Relaxed structures: Pnma Ni2Si(101) on Pnma BaI2(001)

3 cells of Ni2Si(101) on 2 of BaI2(001), with [10-1] along [100]; the film is strained by +4.0% and −4.7% in the plane and +1.2% along its normal. The learned potential PET-MAD placed the film on the substrate, for up to three pairs of terminations. DFT then relaxed up to 6 Å on each side of the interface, with the rest of the substrate held and the rest of the film rigid, and the same atoms of each slab alone.

The interface (16 Ba, 32 I, 72 Ni and 36 Si atoms), relaxed in r2SCAN+rVV10:
156
Lattice="0 8.8954 0 -10.5702 0 0 0 0 46.08" pbc="T T F"
I -6.616 8.767 6.946
I -1.33 8.767 6.946
I -9.254 3.152 7.753
I -3.969 3.152 7.753
Ba -9.259 6.72 7.803
Ba -3.974 6.72 7.803
I -6.616 5.596 9.61
I -1.331 5.596 9.61
Ba -6.619 2.142 9.906
Ba -1.334 2.142 9.906
I -9.252 8.65 10.652
I -3.967 8.65 10.652
I -9.249 4.21 12.345
I -3.964 4.21 12.345
Ba -6.606 6.655 12.861
Ba -1.321 6.655 12.861
I -6.606 1.275 13.394
I -1.321 1.275 13.394
I -9.249 7.62 14.889
I -3.964 7.62 14.889
Ba -9.249 2.24 15.422
Ba -3.964 2.24 15.422
I -6.606 4.686 15.938
I -1.321 4.686 15.938
I -6.606 0.238 17.693
I -1.321 0.238 17.693
Ba -9.249 6.688 18.209
Ba -3.964 6.688 18.209
I -9.249 3.173 18.742
I -3.964 3.173 18.742
I -6.606 5.723 20.238
I -1.321 5.723 20.238
Ba -6.606 2.208 20.77
Ba -1.321 2.208 20.77
I -9.249 8.657 21.286
I -3.964 8.657 21.286
I -3.993 4.201 22.947
I -9.165 4.239 22.98
Ba -6.577 6.744 23.53
Ba -1.254 6.755 23.469
I -1.244 1.177 24.029
I -6.627 1.243 24.118
I -3.972 7.532 25.815
I -9.135 7.432 25.891
Ba -3.869 2.123 26.005
I -1.384 4.556 26.014
Ba -9.289 2.25 26.075
I -6.428 4.621 26.441
Ni -1.056 4.144 28.423
Ni -7.946 4.174 28.519
Ni -4.779 4.188 28.529
Ni -9.848 5.886 28.639
Ni -6.364 6.085 28.62
Ni -4.545 7.87 28.597
Si -6.349 0.296 28.686
Ni -2.835 5.838 28.674
Ni -8.15 7.893 28.679
Si -2.787 0.278 28.839
Ni -1.068 7.822 28.829
Si -9.921 0.281 28.87
Ni -1.07 1.634 29.084
Ni -8.143 1.565 29.186
Ni -4.559 1.57 29.181
Si -9.82 3.265 29.304
Si -2.887 3.259 29.284
Si -6.355 2.964 29.422
Si -8.11 5.919 30.038
Si -4.601 5.938 30.031
Si -1.046 5.84 30.052
Ni -9.864 7.549 30.521
Ni -2.849 7.558 30.503
Ni -6.336 7.652 30.464
Ni -1.068 3.506 30.809
Ni -9.902 1.513 30.938
Ni -2.801 1.51 30.928
Ni -8.112 3.459 30.882
Ni -4.59 3.459 30.884
Ni -6.348 1.366 30.994
Si -8.151 0.037 31.11
Si -4.545 0.042 31.118
Si -1.067 0.048 31.093
Ni -6.349 5.19 31.322
Ni -9.858 5.172 31.388
Ni -2.839 5.178 31.365
Ni -8.105 6.869 32.18
Ni -4.591 6.867 32.181
Ni -1.067 6.871 32.177
Si -9.876 3.17 32.539
Si -6.349 3.153 32.505
Si -2.824 3.173 32.528
Ni -8.12 1.707 32.743
Ni -4.576 1.709 32.743
Ni -1.067 1.723 32.734
Ni -6.349 8.532 32.847
Ni -9.876 8.559 32.827
Ni -2.822 8.559 32.825
Ni -8.099 4.466 33.218
Ni -4.597 4.464 33.218
Ni -1.066 4.469 33.21
Si -9.871 6.192 33.42
Si -6.349 6.16 33.406
Si -2.829 6.182 33.414
Si -8.111 8.853 34.246
Si -4.587 8.853 34.246
Si -1.064 8.853 34.246
Ni -9.872 1.686 34.479
Ni -6.349 1.686 34.479
Ni -2.825 1.686 34.479
Ni -8.112 6.449 34.865
Ni -4.589 6.449 34.865
Ni -1.065 6.449 34.865
Ni -9.872 4.468 34.957
Ni -6.348 4.468 34.957
Ni -2.825 4.468 34.957
Si -8.11 3.013 35.126
Si -4.586 3.013 35.126
Si -1.063 3.013 35.126
Ni -9.873 8.163 35.465
Ni -6.35 8.163 35.465
Ni -2.826 8.163 35.465
Ni -8.111 0.999 36.266
Ni -4.587 0.999 36.266
Ni -1.064 0.999 36.266
Si -9.871 6.11 36.63
Si -6.348 6.11 36.63
Si -2.825 6.11 36.63
Ni -8.11 4.662 36.746
Ni -4.587 4.662 36.746
Ni -1.064 4.662 36.746
Ni -9.872 2.712 36.81
Ni -6.349 2.712 36.81
Ni -2.825 2.712 36.81
Ni -8.111 7.502 37.105
Ni -4.588 7.502 37.105
Ni -1.064 7.502 37.105
Si -9.872 0.307 37.587
Si -6.348 0.307 37.587
Si -2.825 0.307 37.587
Si -8.109 3.037 38.44
Si -4.586 3.037 38.44
Si -1.062 3.037 38.44
Ni -9.872 4.591 38.532
Ni -6.348 4.591 38.532
Ni -2.825 4.591 38.532
Ni -9.873 7.223 38.828
Ni -6.349 7.223 38.828
Ni -2.826 7.223 38.828
Ni -8.109 0.237 38.962
Ni -4.586 0.237 38.962
Ni -1.062 0.237 38.962
Si -8.11 5.926 38.961
Si -4.587 5.926 38.961
Si -1.064 5.926 38.961
Ni -9.871 1.958 39.19
Ni -6.348 1.958 39.19
Ni -2.824 1.958 39.19

The strained slab of Pnma Ni2Si(101) alone (72 Ni and 36 Si atoms), relaxed in r2SCAN+rVV10:
108
Lattice="0 8.8954 0 -10.5702 0 0 0 0 24" pbc="T T F"
Ni -8.103 4.164 6.613
Ni -4.579 4.164 6.613
Ni -1.056 4.164 6.613
Si -9.864 0.205 6.793
Si -6.341 0.205 6.793
Si -2.818 0.205 6.793
Ni -9.864 5.887 6.862
Ni -6.341 5.887 6.862
Ni -2.818 5.887 6.862
Ni -8.103 7.805 6.966
Ni -4.579 7.805 6.966
Ni -1.056 7.805 6.966
Ni -8.103 1.49 7.3
Ni -4.579 1.49 7.3
Ni -1.056 1.49 7.3
Si -9.864 3.063 7.318
Si -6.341 3.063 7.318
Si -2.817 3.063 7.318
Si -8.103 5.8 8.225
Si -4.579 5.8 8.225
Si -1.056 5.8 8.225
Ni -9.864 7.561 8.688
Ni -6.341 7.561 8.688
Ni -2.817 7.561 8.688
Ni -8.103 3.417 8.986
Ni -4.579 3.417 8.986
Ni -1.056 3.417 8.986
Ni -9.864 1.447 9.053
Ni -6.341 1.447 9.053
Ni -2.817 1.447 9.053
Si -8.103 0.015 9.246
Si -4.579 0.015 9.246
Si -1.056 0.015 9.246
Ni -9.864 5.141 9.556
Ni -6.341 5.141 9.556
Ni -2.817 5.141 9.556
Ni -8.103 6.845 10.35
Ni -4.579 6.845 10.35
Ni -1.056 6.845 10.35
Si -9.864 3.11 10.643
Si -6.341 3.11 10.643
Si -2.817 3.11 10.643
Ni -8.102 1.671 10.88
Ni -4.579 1.671 10.88
Ni -1.056 1.671 10.88
Ni -9.864 8.544 10.986
Ni -6.341 8.544 10.986
Ni -2.817 8.544 10.986
Ni -8.102 4.419 11.355
Ni -4.579 4.419 11.355
Ni -1.056 4.419 11.355
Si -9.865 6.164 11.584
Si -6.341 6.164 11.584
Si -2.818 6.164 11.584
Si -8.102 8.813 12.397
Si -4.579 8.813 12.397
Si -1.056 8.813 12.397
Ni -9.864 1.647 12.63
Ni -6.341 1.647 12.63
Ni -2.817 1.647 12.63
Ni -8.104 6.409 13.016
Ni -4.58 6.409 13.016
Ni -1.057 6.409 13.016
Ni -9.864 4.428 13.108
Ni -6.34 4.428 13.108
Ni -2.817 4.428 13.108
Si -8.102 2.974 13.277
Si -4.578 2.974 13.277
Si -1.055 2.974 13.277
Ni -9.865 8.124 13.616
Ni -6.341 8.124 13.616
Ni -2.818 8.124 13.616
Ni -8.102 0.959 14.417
Ni -4.579 0.959 14.417
Ni -1.056 0.959 14.417
Si -9.863 6.07 14.781
Si -6.34 6.07 14.781
Si -2.817 6.07 14.781
Ni -8.102 4.622 14.897
Ni -4.579 4.622 14.897
Ni -1.056 4.622 14.897
Ni -9.864 2.673 14.961
Ni -6.341 2.673 14.961
Ni -2.817 2.673 14.961
Ni -8.103 7.463 15.256
Ni -4.58 7.463 15.256
Ni -1.056 7.463 15.256
Si -9.864 0.268 15.738
Si -6.34 0.268 15.738
Si -2.817 0.268 15.738
Si -8.101 2.997 16.591
Si -4.578 2.997 16.591
Si -1.054 2.997 16.591
Ni -9.864 4.552 16.683
Ni -6.34 4.552 16.683
Ni -2.817 4.552 16.683
Ni -9.864 7.184 16.979
Ni -6.341 7.184 16.979
Ni -2.818 7.184 16.979
Ni -8.101 0.197 17.113
Ni -4.578 0.197 17.113
Ni -1.054 0.197 17.113
Si -8.102 5.886 17.112
Si -4.579 5.886 17.112
Si -1.056 5.886 17.112
Ni -9.863 1.919 17.34
Ni -6.34 1.919 17.34
Ni -2.816 1.919 17.34

The interface (16 Ba, 32 I, 72 Ni and 36 Si atoms), relaxed in r2SCAN+rVV10:
156
Lattice="0 8.8954 0 -10.5702 0 0 0 0 46.08" pbc="T T F"
I -6.616 8.767 6.618
I -1.33 8.767 6.618
I -9.254 3.152 7.425
I -3.969 3.152 7.425
Ba -9.259 6.72 7.475
Ba -3.974 6.72 7.475
I -6.616 5.596 9.282
I -1.331 5.596 9.282
Ba -6.619 2.142 9.578
Ba -1.334 2.142 9.578
I -9.252 8.65 10.323
I -3.967 8.65 10.323
I -9.249 4.21 12.017
I -3.964 4.21 12.017
Ba -6.606 6.655 12.533
Ba -1.321 6.655 12.533
I -6.606 1.275 13.066
I -1.321 1.275 13.066
I -9.249 7.62 14.561
I -3.964 7.62 14.561
Ba -9.249 2.24 15.094
Ba -3.964 2.24 15.094
I -6.606 4.686 15.61
I -1.321 4.686 15.61
I -6.606 0.238 17.365
I -1.321 0.238 17.365
Ba -9.249 6.688 17.881
Ba -3.964 6.688 17.881
I -9.249 3.173 18.414
I -3.964 3.173 18.414
I -6.606 5.723 19.909
I -1.321 5.723 19.909
Ba -6.606 2.208 20.442
Ba -1.321 2.208 20.442
I -9.249 8.657 20.958
I -3.964 8.657 20.958
I -3.939 4.219 22.684
I -9.222 4.302 22.705
Ba -6.571 6.735 23.192
Ba -1.286 6.738 23.19
I -6.633 1.302 23.761
I -1.24 1.305 23.761
I -3.929 7.563 25.158
I -9.214 7.56 25.35
Ba -3.933 2.197 25.688
Ba -9.218 2.364 25.745
I -6.499 4.692 26.446
I -1.36 4.692 26.448
Si -9.213 8.153 28.255
Si -5.692 8.175 28.278
Si -2.161 8.175 28.279
Ni -7.459 0.869 28.52
Ni -0.395 0.869 28.521
Ni -3.927 0.901 28.586
Ni -7.464 3.634 28.699
Ni -0.389 3.635 28.7
Ni -5.698 5.838 28.737
Ni -2.156 5.838 28.738
Ni -9.213 5.834 28.839
Ni -3.927 3.544 28.868
Si -9.212 2.249 29.028
Si -5.713 2.235 29.056
Si -2.141 2.235 29.056
Ni -7.462 7.506 29.494
Ni -3.927 7.495 29.468
Ni -0.392 7.506 29.496
Si -7.453 5.358 30.241
Si -3.927 5.355 30.209
Si -0.4 5.358 30.243
Ni -9.212 0.314 30.356
Ni -5.695 0.287 30.37
Ni -2.158 0.288 30.371
Ni -9.212 3.951 30.585
Ni -5.7 3.971 30.629
Ni -2.154 3.971 30.629
Ni -7.447 2.011 30.795
Ni -0.406 2.012 30.795
Ni -3.927 1.965 30.869
Ni -5.689 6.642 31.2
Ni -2.165 6.642 31.2
Ni -9.211 6.678 31.252
Si -3.927 8.447 31.521
Si -7.457 8.482 31.536
Si -0.396 8.484 31.537
Si -9.212 2.276 32.217
Si -5.696 2.277 32.231
Si -2.158 2.277 32.231
Ni -7.466 4.04 32.411
Ni -3.927 4.037 32.417
Ni -0.388 4.04 32.411
Ni -9.211 8.755 32.938
Ni -5.685 8.753 32.929
Ni -2.168 8.753 32.929
Ni -7.441 6.734 32.982
Ni -3.927 6.725 32.978
Ni -0.412 6.733 32.981
Si -9.212 5.3 33.17
Si -5.69 5.287 33.157
Si -2.164 5.287 33.157
Ni -7.453 1.558 33.46
Ni -3.927 1.555 33.474
Ni -0.401 1.558 33.46
Ni -9.212 3.248 34.302
Ni -5.689 3.248 34.302
Ni -2.165 3.248 34.302
Si -7.449 8.397 34.606
Si -3.926 8.397 34.606
Si -0.402 8.397 34.606
Ni -7.451 4.959 34.834
Ni -3.928 4.959 34.834
Ni -0.405 4.959 34.834
Ni -9.211 6.968 34.751
Ni -5.688 6.968 34.751
Ni -2.165 6.968 34.751
Ni -9.212 0.798 35.289
Ni -5.689 0.798 35.289
Ni -2.166 0.798 35.289
Si -7.451 2.561 35.533
Si -3.927 2.561 35.533
Si -0.404 2.561 35.533
Si -9.212 5.209 36.234
Si -5.689 5.209 36.234
Si -2.165 5.209 36.234
Ni -7.449 6.97 36.502
Ni -3.925 6.97 36.502
Ni -0.402 6.97 36.502
Ni -9.214 2.801 36.936
Ni -5.69 2.801 36.936
Ni -2.167 2.801 36.936
Ni -7.45 0.846 37.083
Ni -3.926 0.846 37.083
Ni -0.403 0.846 37.083
Ni -7.451 4.5 37.433
Ni -3.928 4.5 37.433
Ni -0.405 4.5 37.433
Si -9.211 8.333 37.422
Si -5.688 8.333 37.422
Si -2.164 8.333 37.422
Ni -9.212 6.228 38.274
Ni -5.688 6.228 38.274
Ni -2.165 6.228 38.274
Si -7.447 2.527 38.742
Si -3.924 2.527 38.742
Si -0.401 2.527 38.742
Ni -9.209 1.166 38.891
Ni -5.686 1.166 38.891
Ni -2.162 1.166 38.891
Ni -7.45 7.915 38.859
Ni -3.927 7.915 38.859
Ni -0.403 7.915 38.859
Ni -9.211 3.936 39.191
Ni -5.688 3.936 39.191
Ni -2.164 3.936 39.191
Si -7.449 5.603 39.498
Si -3.926 5.603 39.498
Si -0.402 5.603 39.498

The strained slab of Pnma Ni2Si(101) alone (72 Ni and 36 Si atoms), relaxed in r2SCAN+rVV10:
108
Lattice="0 8.8954 0 -10.5702 0 0 0 0 25.6" pbc="T T F"
Si -9.212 8.053 7.187
Si -5.689 8.053 7.187
Si -2.165 8.053 7.186
Ni -7.451 0.828 7.443
Ni -3.927 0.828 7.443
Ni -0.404 0.828 7.443
Ni -7.451 3.575 7.72
Ni -3.927 3.574 7.72
Ni -0.404 3.574 7.72
Ni -9.212 5.782 7.776
Ni -5.689 5.782 7.776
Ni -2.166 5.783 7.776
Si -9.212 2.225 7.858
Si -5.689 2.226 7.858
Si -2.165 2.225 7.858
Ni -7.45 7.448 8.414
Ni -3.927 7.448 8.413
Ni -0.404 7.448 8.413
Ni -9.212 0.268 9.23
Ni -5.689 0.268 9.23
Ni -2.165 0.268 9.23
Si -7.45 5.313 9.178
Si -3.927 5.312 9.177
Si -0.404 5.312 9.177
Ni -9.212 3.888 9.519
Ni -5.689 3.888 9.518
Ni -2.165 3.887 9.518
Ni -7.451 1.947 9.745
Ni -3.927 1.946 9.745
Ni -0.404 1.946 9.745
Ni -9.212 6.649 10.191
Ni -5.689 6.649 10.191
Ni -2.165 6.649 10.191
Si -7.45 8.447 10.427
Si -3.927 8.447 10.427
Si -0.404 8.447 10.427
Si -9.212 2.267 11.153
Si -5.689 2.267 11.153
Si -2.166 2.267 11.153
Ni -7.451 4.046 11.326
Ni -3.927 4.046 11.325
Ni -0.404 4.046 11.326
Ni -9.212 8.774 11.837
Ni -5.689 8.774 11.837
Ni -2.165 8.774 11.837
Ni -7.45 6.745 11.928
Ni -3.927 6.746 11.928
Ni -0.404 6.746 11.928
Si -9.212 5.297 12.102
Si -5.689 5.297 12.103
Si -2.166 5.297 12.103
Ni -7.451 1.567 12.4
Ni -3.927 1.567 12.4
Ni -0.404 1.567 12.4
Ni -9.213 3.257 13.229
Ni -5.689 3.257 13.229
Ni -2.166 3.257 13.229
Si -7.45 8.405 13.532
Si -3.926 8.405 13.532
Si -0.403 8.405 13.532
Ni -9.212 6.976 13.677
Ni -5.689 6.976 13.677
Ni -2.165 6.976 13.677
Ni -7.452 4.967 13.76
Ni -3.928 4.967 13.76
Ni -0.405 4.967 13.76
Ni -9.213 0.807 14.216
Ni -5.689 0.807 14.216
Ni -2.166 0.807 14.216
Si -7.451 2.569 14.46
Si -3.928 2.569 14.46
Si -0.404 2.569 14.46
Si -9.213 5.218 15.16
Si -5.689 5.218 15.16
Si -2.166 5.218 15.16
Ni -7.449 6.979 15.429
Ni -3.926 6.979 15.429
Ni -0.402 6.979 15.429
Ni -9.214 2.809 15.862
Ni -5.691 2.809 15.862
Ni -2.167 2.809 15.862
Ni -7.45 0.855 16.009
Ni -3.927 0.855 16.009
Ni -0.403 0.855 16.009
Si -9.211 8.341 16.348
Si -5.688 8.341 16.348
Si -2.165 8.341 16.348
Ni -7.452 4.508 16.359
Ni -3.928 4.508 16.359
Ni -0.405 4.508 16.359
Ni -9.212 6.236 17.2
Ni -5.689 6.236 17.2
Ni -2.165 6.236 17.2
Si -7.448 2.536 17.668
Si -3.925 2.536 17.668
Si -0.401 2.536 17.668
Ni -9.21 1.175 17.817
Ni -5.686 1.175 17.817
Ni -2.163 1.175 17.817
Ni -7.45 7.924 17.785
Ni -3.927 7.924 17.785
Ni -0.404 7.924 17.785
Ni -9.211 3.945 18.118
Ni -5.688 3.945 18.118
Ni -2.165 3.945 18.118
Si -7.45 5.612 18.424
Si -3.926 5.612 18.424
Si -0.403 5.612 18.424

The interface (16 Ba, 32 I, 72 Ni and 36 Si atoms), relaxed in r2SCAN+rVV10:
156
Lattice="0 8.8954 0 -10.5702 0 0 0 0 46.08" pbc="T T F"
I -6.616 8.767 6.595
I -1.33 8.767 6.595
I -9.254 3.152 7.402
I -3.969 3.152 7.402
Ba -9.259 6.72 7.453
Ba -3.974 6.72 7.453
I -6.616 5.596 9.259
I -1.331 5.596 9.259
Ba -6.619 2.142 9.555
Ba -1.334 2.142 9.555
I -9.252 8.65 10.301
I -3.967 8.65 10.301
I -9.249 4.21 11.994
I -3.964 4.21 11.994
Ba -6.606 6.655 12.511
Ba -1.321 6.655 12.511
I -6.606 1.275 13.043
I -1.321 1.275 13.043
I -9.249 7.62 14.539
I -3.964 7.62 14.539
Ba -9.249 2.24 15.071
Ba -3.964 2.24 15.071
I -6.606 4.686 15.588
I -1.321 4.686 15.588
I -6.606 0.238 17.342
I -1.321 0.238 17.342
Ba -9.249 6.688 17.858
Ba -3.964 6.688 17.858
I -9.249 3.173 18.391
I -3.964 3.173 18.391
I -6.606 5.723 19.887
I -1.321 5.723 19.887
Ba -6.606 2.208 20.419
Ba -1.321 2.208 20.419
I -9.249 8.657 20.936
I -3.964 8.657 20.936
I -9.182 4.256 22.646
I -4.027 4.255 22.646
Ba -1.319 6.752 23.131
Ba -6.604 6.731 23.205
I -1.318 1.274 23.691
I -6.605 1.228 23.757
I -9.419 7.535 25.418
I -3.788 7.536 25.417
Ba -9.234 2.263 25.688
Ba -3.972 2.261 25.685
I -1.319 4.54 25.923
I -6.602 4.904 26.247
Ni -10.095 7.572 28.159
Ni -3.113 7.576 28.162
Si -1.317 0.067 28.26
Si -8.328 0.008 28.384
Si -4.881 0.013 28.384
Ni -1.32 4.938 28.409
Ni -8.26 5.175 28.357
Ni -4.945 5.168 28.36
Ni -6.603 7.543 28.388
Ni -10.085 1.32 28.709
Ni -3.12 1.318 28.71
Ni -6.607 1.384 28.658
Si -1.318 2.715 28.767
Si -4.841 2.944 28.871
Si -8.368 2.953 28.876
Si -10.118 5.663 29.593
Si -3.089 5.666 29.595
Si -6.603 5.636 29.773
Ni -1.318 7.292 29.903
Ni -8.392 7.246 30.011
Ni -4.816 7.248 30.011
Ni -10.194 3.24 30.282
Ni -6.602 3.241 30.336
Ni -3.015 3.242 30.278
Ni -1.318 1.144 30.485
Ni -8.359 1.215 30.482
Ni -4.849 1.213 30.482
Si -10.119 8.649 30.604
Si -3.087 8.649 30.604
Si -6.604 8.66 30.59
Ni -8.408 4.879 30.916
Ni -4.799 4.88 30.919
Ni -1.319 4.928 30.911
Ni -10.139 6.634 31.72
Ni -3.069 6.635 31.721
Ni -6.604 6.665 31.782
Si -1.319 2.885 32.029
Si -8.367 2.892 32.059
Si -4.84 2.892 32.058
Ni -6.603 1.442 32.25
Ni -10.126 1.454 32.241
Ni -3.081 1.454 32.241
Ni -8.375 8.322 32.325
Ni -4.833 8.322 32.325
Ni -1.318 8.307 32.328
Ni -10.137 4.209 32.694
Ni -6.603 4.227 32.699
Ni -3.07 4.209 32.694
Si -8.38 5.935 32.944
Si -4.829 5.936 32.944
Si -1.319 5.935 32.95
Si -10.127 8.547 33.737
Si -6.603 8.547 33.737
Si -3.08 8.547 33.737
Ni -8.365 1.401 33.991
Ni -4.841 1.401 33.991
Ni -1.318 1.401 33.991
Ni -10.129 6.176 34.381
Ni -6.606 6.176 34.381
Ni -3.082 6.176 34.381
Ni -8.365 4.21 34.465
Ni -4.841 4.21 34.465
Ni -1.318 4.21 34.465
Si -10.126 2.74 34.576
Si -6.602 2.74 34.576
Si -3.079 2.74 34.576
Ni -8.365 7.892 35.003
Ni -4.842 7.892 35.003
Ni -1.319 7.892 35.003
Ni -10.125 0.723 35.772
Ni -6.602 0.723 35.772
Ni -3.078 0.723 35.772
Ni -8.364 2.425 36.244
Ni -4.841 2.425 36.244
Ni -1.317 2.425 36.244
Si -8.363 5.825 36.163
Si -4.84 5.825 36.163
Si -1.316 5.825 36.163
Ni -10.126 4.348 36.265
Ni -6.602 4.348 36.265
Ni -3.079 4.348 36.265
Ni -10.127 7.23 36.657
Ni -6.603 7.23 36.657
Ni -3.08 7.23 36.657
Si -8.363 0.076 37.133
Si -4.839 0.076 37.133
Si -1.316 0.076 37.133
Si -10.124 2.395 37.684
Si -6.601 2.395 37.684
Si -3.078 2.395 37.684
Ni -8.364 4.258 38.018
Ni -4.841 4.258 38.018
Ni -1.317 4.258 38.018
Ni -8.364 6.973 38.351
Ni -4.841 6.973 38.351
Ni -1.317 6.973 38.351
Ni -10.124 0.054 38.495
Ni -6.601 0.054 38.495
Ni -3.077 0.054 38.495
Si -10.126 5.612 38.501
Si -6.602 5.612 38.501
Si -3.079 5.612 38.501
Ni -8.363 1.809 38.893
Ni -4.84 1.809 38.893
Ni -1.316 1.809 38.893
Ni -10.127 3.56 39.529
Ni -6.603 3.56 39.529
Ni -3.08 3.56 39.529

The strained slab of Pnma Ni2Si(101) alone (72 Ni and 36 Si atoms), relaxed in r2SCAN+rVV10:
108
Lattice="0 8.8954 0 -10.5702 0 0 0 0 25.6" pbc="T T F"
Si -8.367 8.717 7.045
Si -4.844 8.725 7.047
Si -1.317 8.722 7.046
Ni -10.128 7.419 7.256
Ni -6.604 7.421 7.257
Ni -3.081 7.424 7.257
Ni -10.125 1.102 7.536
Ni -6.609 1.101 7.536
Ni -3.079 1.1 7.536
Si -8.366 2.6 7.517
Si -4.843 2.587 7.504
Si -1.319 2.593 7.51
Ni -8.366 4.816 7.476
Ni -4.842 4.803 7.479
Ni -1.32 4.809 7.478
Si -10.129 5.542 8.628
Si -6.602 5.543 8.627
Si -3.082 5.544 8.626
Ni -8.366 7.133 8.922
Ni -4.843 7.135 8.921
Ni -1.319 7.134 8.921
Ni -10.132 3.207 8.987
Ni -6.598 3.207 8.983
Ni -3.084 3.208 8.979
Ni -8.366 1.066 9.292
Ni -4.843 1.064 9.29
Ni -1.319 1.065 9.291
Si -10.127 8.541 9.485
Si -6.605 8.541 9.485
Si -3.081 8.541 9.485
Ni -8.365 4.821 9.95
Ni -4.841 4.824 9.953
Ni -1.322 4.823 9.952
Ni -10.128 6.57 10.7
Ni -6.605 6.57 10.7
Ni -3.082 6.57 10.7
Si -8.366 2.766 10.808
Si -4.842 2.766 10.804
Si -1.32 2.766 10.806
Ni -10.128 1.364 11.103
Ni -6.604 1.364 11.103
Ni -3.081 1.364 11.103
Ni -8.366 8.273 11.23
Ni -4.843 8.273 11.231
Ni -1.319 8.273 11.231
Ni -10.128 4.062 11.622
Ni -6.604 4.061 11.623
Ni -3.081 4.061 11.623
Si -8.367 5.874 11.905
Si -4.844 5.876 11.907
Si -1.32 5.875 11.906
Si -10.127 8.47 12.653
Si -6.604 8.47 12.653
Si -3.081 8.47 12.653
Ni -8.366 1.324 12.907
Ni -4.842 1.324 12.907
Ni -1.319 1.324 12.907
Ni -10.13 6.1 13.297
Ni -6.606 6.1 13.297
Ni -3.083 6.1 13.297
Ni -8.365 4.134 13.381
Ni -4.842 4.134 13.381
Ni -1.319 4.134 13.381
Si -10.126 2.664 13.493
Si -6.603 2.664 13.493
Si -3.079 2.664 13.493
Ni -8.366 7.816 13.919
Ni -4.843 7.816 13.919
Ni -1.319 7.816 13.919
Ni -10.126 0.646 14.688
Ni -6.603 0.646 14.688
Ni -3.079 0.646 14.688
Si -8.364 5.749 15.079
Si -4.84 5.749 15.079
Si -1.317 5.749 15.079
Ni -8.365 2.349 15.16
Ni -4.841 2.349 15.16
Ni -1.318 2.349 15.16
Ni -10.126 4.272 15.181
Ni -6.603 4.272 15.181
Ni -3.079 4.272 15.181
Ni -10.127 7.154 15.573
Ni -6.604 7.154 15.573
Ni -3.081 7.154 15.573
Si -8.364 -0.001 16.049
Si -4.84 -0.001 16.049
Si -1.317 -0.001 16.049
Si -10.125 2.318 16.6
Si -6.602 2.318 16.6
Si -3.078 2.318 16.6
Ni -8.365 4.182 16.935
Ni -4.842 4.182 16.935
Ni -1.318 4.182 16.935
Ni -8.365 6.897 17.267
Ni -4.842 6.897 17.267
Ni -1.318 6.897 17.267
Si -10.126 5.535 17.417
Si -6.603 5.535 17.417
Si -3.079 5.535 17.417
Ni -10.125 8.873 17.412
Ni -6.601 8.873 17.412
Ni -3.078 8.873 17.412
Ni -8.364 1.733 17.809
Ni -4.841 1.733 17.809
Ni -1.317 1.733 17.809
Ni -10.127 3.484 18.445
Ni -6.604 3.484 18.445
Ni -3.081 3.484 18.445
